Relaxed structures: Pm-3m MgPd(110) on Fd-3m Gd2Sn2O7(110)

6 cells of MgPd(110) on 1 of Gd2Sn2O7(110), with [1-12] along [1-10]; the film is strained by −4.2% and −4.2% in the plane and +3.2% along its normal. The learned potential PET-MAD placed the film on the substrate, for up to three pairs of terminations. DFT then relaxed up to 6 Å on each side of the interface, with the rest of the substrate held and the rest of the film rigid, and the same atoms of each slab alone.

The interface (20 Gd, 36 Mg, 70 O, 36 Pd and 20 Sn atoms), relaxed in r2SCAN+rVV10:
182
Lattice="7.375 0 0 0 10.4299 0 0 0 46.08" pbc="T T F"
O 1.717 2.606 6.895
O 5.655 2.608 6.896
Sn 7.374 3.713 7.154
Gd 3.686 3.908 7.202
O 1.496 5.179 7.318
O 5.879 5.178 7.318
O 3.687 5.889 8.552
O 3.686 10.334 8.842
Gd 1.851 1.314 8.923
Gd 5.525 1.315 8.922
Sn 1.758 6.423 8.888
Sn 5.617 6.423 8.888
O 0 7.39 8.855
O 7.374 0.163 9.01
O 3.686 2.787 8.969
O -0.001 2.985 8.998
O 2.146 7.835 10.306
O 5.227 7.836 10.306
O 1.62 5.188 10.479
O 5.757 5.188 10.479
Gd 0 9.181 10.624
Sn 3.687 9.184 10.581
Sn 0.001 3.899 10.766
Gd 3.689 3.805 10.871
O 1.586 2.621 11.041
O 5.789 2.622 11.042
O 2.111 10.4 11.041
O 5.262 10.401 11.041
O 0 0.397 12.561
Sn 1.844 1.304 12.561
Sn 5.531 1.304 12.561
O 3.688 2.21 12.561
O 0 4.818 12.561
O 3.688 5.215 12.561
Gd 1.844 6.519 12.561
Gd 5.531 6.519 12.561
O 0 7.822 12.561
O 3.688 8.22 12.561
O 2.125 0 14.124
O 5.25 0 14.124
O 1.563 2.608 14.124
O 5.812 2.608 14.124
Sn 0 3.911 14.405
Gd 3.688 3.911 14.405
Gd 0 9.126 14.405
Sn 3.688 9.126 14.405
O 1.563 5.215 14.685
O 5.812 5.215 14.685
O 2.125 7.822 14.685
O 5.25 7.822 14.685
O 0 0 16.248
Gd 1.844 1.304 16.248
Gd 5.531 1.304 16.248
O 3.688 2.608 16.248
O 0 3.005 16.248
O 3.688 5.612 16.248
Sn 1.844 6.519 16.248
Sn 5.531 6.519 16.248
O 0 7.425 16.248
O 3.688 10.033 16.248
O 1.563 5.215 17.811
O 5.812 5.215 17.811
O 2.125 7.822 17.811
O 5.25 7.822 17.811
Sn 0 3.911 18.092
Gd 3.688 3.911 18.092
Gd 0 9.126 18.092
Sn 3.688 9.126 18.092
O 2.125 0 18.373
O 5.25 0 18.373
O 1.563 2.608 18.373
O 5.812 2.608 18.373
O 0.013 0.396 19.942
Sn 1.855 1.313 19.918
Sn 5.538 1.3 19.917
O 3.695 2.214 19.921
O 3.713 5.227 19.912
Gd 1.852 6.503 19.901
Gd 5.563 6.521 19.939
O 0.041 7.805 19.897
O 7.327 4.789 19.951
O 3.654 8.207 19.963
O 5.846 2.625 21.433
O 2.205 10.386 21.396
O 5.251 0.001 21.474
O 1.555 2.596 21.516
Gd 3.777 3.88 21.731
Gd 0.073 9.194 21.734
Sn 7.337 3.908 21.846
Sn 3.716 9.102 21.832
O 1.501 5.208 21.983
O 5.381 7.872 21.964
O 5.793 5.241 22.192
O 2.104 7.814 22.186
Gd 1.966 1.249 23.45
O 0.171 0.012 23.47
Gd 5.643 1.155 23.527
O 3.904 2.624 23.527
O 3.543 5.449 23.574
Sn 1.746 6.357 23.594
O 7.333 2.9 23.731
Sn 5.34 6.734 23.676
O 3.689 10.031 23.691
O 0.013 7.118 24.142
Gd 3.601 3.975 25.248
O 1.381 5.058 25.276
O 2.167 2.211 25.495
O 5.62 0.458 25.649
Mg 4.154 9.561 25.557
Sn 0.263 3.305 25.722
O 5.758 4.649 25.9
Mg 7.079 6.262 26.007
Mg 7.12 10.225 26.741
Mg 2.471 1.617 27.365
Mg 2.857 6.855 27.671
Pd 5.066 8.375 27.731
Pd 4.938 0.989 27.803
Mg 5.341 3.929 27.777
Pd 2.508 9.488 27.759
Pd 0.354 7.904 27.873
Pd 2.515 4.247 27.988
Pd 0.067 2.321 28.061
Mg 6.249 6.73 29.671
Pd 3.821 2.473 29.909
Mg 3.855 10.262 29.895
Pd 1.355 0.688 29.959
Pd 1.344 5.938 30
Pd 6.325 9.368 29.995
Mg 6.226 1.522 30.134
Mg 1.359 3.297 30.12
Mg 3.82 5.067 30.071
Pd 3.836 7.664 30.133
Mg 1.41 8.537 30.107
Pd 6.311 4.175 30.179
Mg 2.616 1.547 32.23
Mg 5.044 3.28 32.314
Pd 2.616 4.154 32.349
Mg 0.168 5.053 32.326
Pd 5.086 5.911 32.3
Mg 2.602 6.766 32.319
Pd 0.137 7.631 32.296
Mg 5.097 8.513 32.278
Pd 2.633 9.39 32.334
Mg 0.16 10.24 32.288
Pd 5.057 0.67 32.359
Pd 0.148 2.415 32.394
Pd 1.39 0.674 34.618
Mg 6.307 1.544 34.618
Pd 3.849 2.413 34.618
Mg 1.39 3.282 34.618
Pd 6.307 4.151 34.618
Mg 3.849 5.02 34.618
Pd 1.39 5.889 34.618
Mg 6.307 6.758 34.618
Pd 3.849 7.628 34.618
Mg 1.39 8.497 34.618
Pd 6.307 9.366 34.618
Mg 3.849 10.235 34.618
Pd 5.08 0.675 36.903
Mg 2.62 1.543 36.862
Pd 0.164 2.413 36.903
Mg 5.079 3.281 36.862
Pd 2.622 4.152 36.903
Mg 0.162 5.02 36.862
Pd 5.08 5.89 36.903
Mg 2.62 6.758 36.862
Pd 0.164 7.628 36.903
Mg 5.079 8.496 36.862
Pd 2.622 9.367 36.903
Mg 0.162 10.235 36.862
Pd 1.393 0.678 39.017
Pd 3.851 2.416 39.017
Pd 6.309 4.154 39.017
Pd 1.393 5.893 39.017
Pd 3.851 7.631 39.017
Pd 6.309 9.369 39.017
Mg 6.309 1.548 39.322
Mg 1.393 3.286 39.322
Mg 3.851 5.025 39.322
Mg 6.309 6.763 39.322
Mg 1.393 8.501 39.322
Mg 3.851 10.239 39.322

The strained slab of Pm-3m MgPd(110) alone (36 Mg and 36 Pd atoms), relaxed in r2SCAN+rVV10:
72
Lattice="7.375 0 0 0 10.4299 0 0 0 25.6" pbc="T T F"
Mg 2.62 1.545 6.811
Mg 5.078 3.283 6.811
Mg 0.162 5.021 6.811
Mg 2.62 6.76 6.812
Mg 5.078 8.498 6.811
Mg 0.161 10.236 6.812
Pd 5.078 0.676 7.239
Pd 0.162 2.414 7.239
Pd 2.62 4.152 7.239
Pd 5.078 5.891 7.239
Pd 0.161 7.629 7.239
Pd 2.62 9.367 7.239
Pd 1.391 0.675 9.301
Pd 3.849 2.414 9.301
Pd 6.307 4.152 9.301
Pd 1.391 5.89 9.301
Pd 3.849 7.629 9.301
Pd 6.307 9.367 9.301
Mg 6.307 1.544 9.391
Mg 1.391 3.283 9.391
Mg 3.849 5.021 9.391
Mg 6.307 6.759 9.391
Mg 1.391 8.498 9.391
Mg 3.849 10.236 9.391
Mg 2.619 1.545 11.605
Mg 5.077 3.283 11.605
Mg 0.161 5.021 11.606
Mg 2.619 6.76 11.606
Mg 5.077 8.498 11.606
Mg 0.161 10.236 11.606
Pd 5.077 0.675 11.686
Pd 0.161 2.414 11.686
Pd 2.619 4.152 11.686
Pd 5.077 5.89 11.686
Pd 0.161 7.629 11.686
Pd 2.619 9.367 11.686
Pd 1.389 0.675 13.947
Mg 6.306 1.545 13.947
Pd 3.847 2.414 13.947
Mg 1.389 3.283 13.947
Pd 6.306 4.152 13.947
Mg 3.847 5.021 13.947
Pd 1.389 5.89 13.947
Mg 6.306 6.76 13.947
Pd 3.847 7.629 13.947
Mg 1.389 8.498 13.947
Pd 6.306 9.367 13.947
Mg 3.847 10.236 13.947
Pd 5.079 0.676 16.232
Mg 2.619 1.544 16.191
Pd 0.163 2.414 16.232
Mg 5.078 3.282 16.191
Pd 2.621 4.153 16.232
Mg 0.161 5.021 16.191
Pd 5.079 5.891 16.232
Mg 2.619 6.759 16.191
Pd 0.163 7.629 16.232
Mg 5.078 8.497 16.191
Pd 2.621 9.368 16.232
Mg 0.161 10.236 16.191
Pd 1.392 0.679 18.346
Pd 3.85 2.417 18.346
Pd 6.308 4.155 18.346
Pd 1.392 5.894 18.346
Pd 3.85 7.632 18.346
Pd 6.308 9.37 18.346
Mg 6.308 1.549 18.651
Mg 1.392 3.287 18.651
Mg 3.85 5.026 18.651
Mg 6.308 6.764 18.651
Mg 1.392 8.502 18.651
Mg 3.85 10.241 18.651
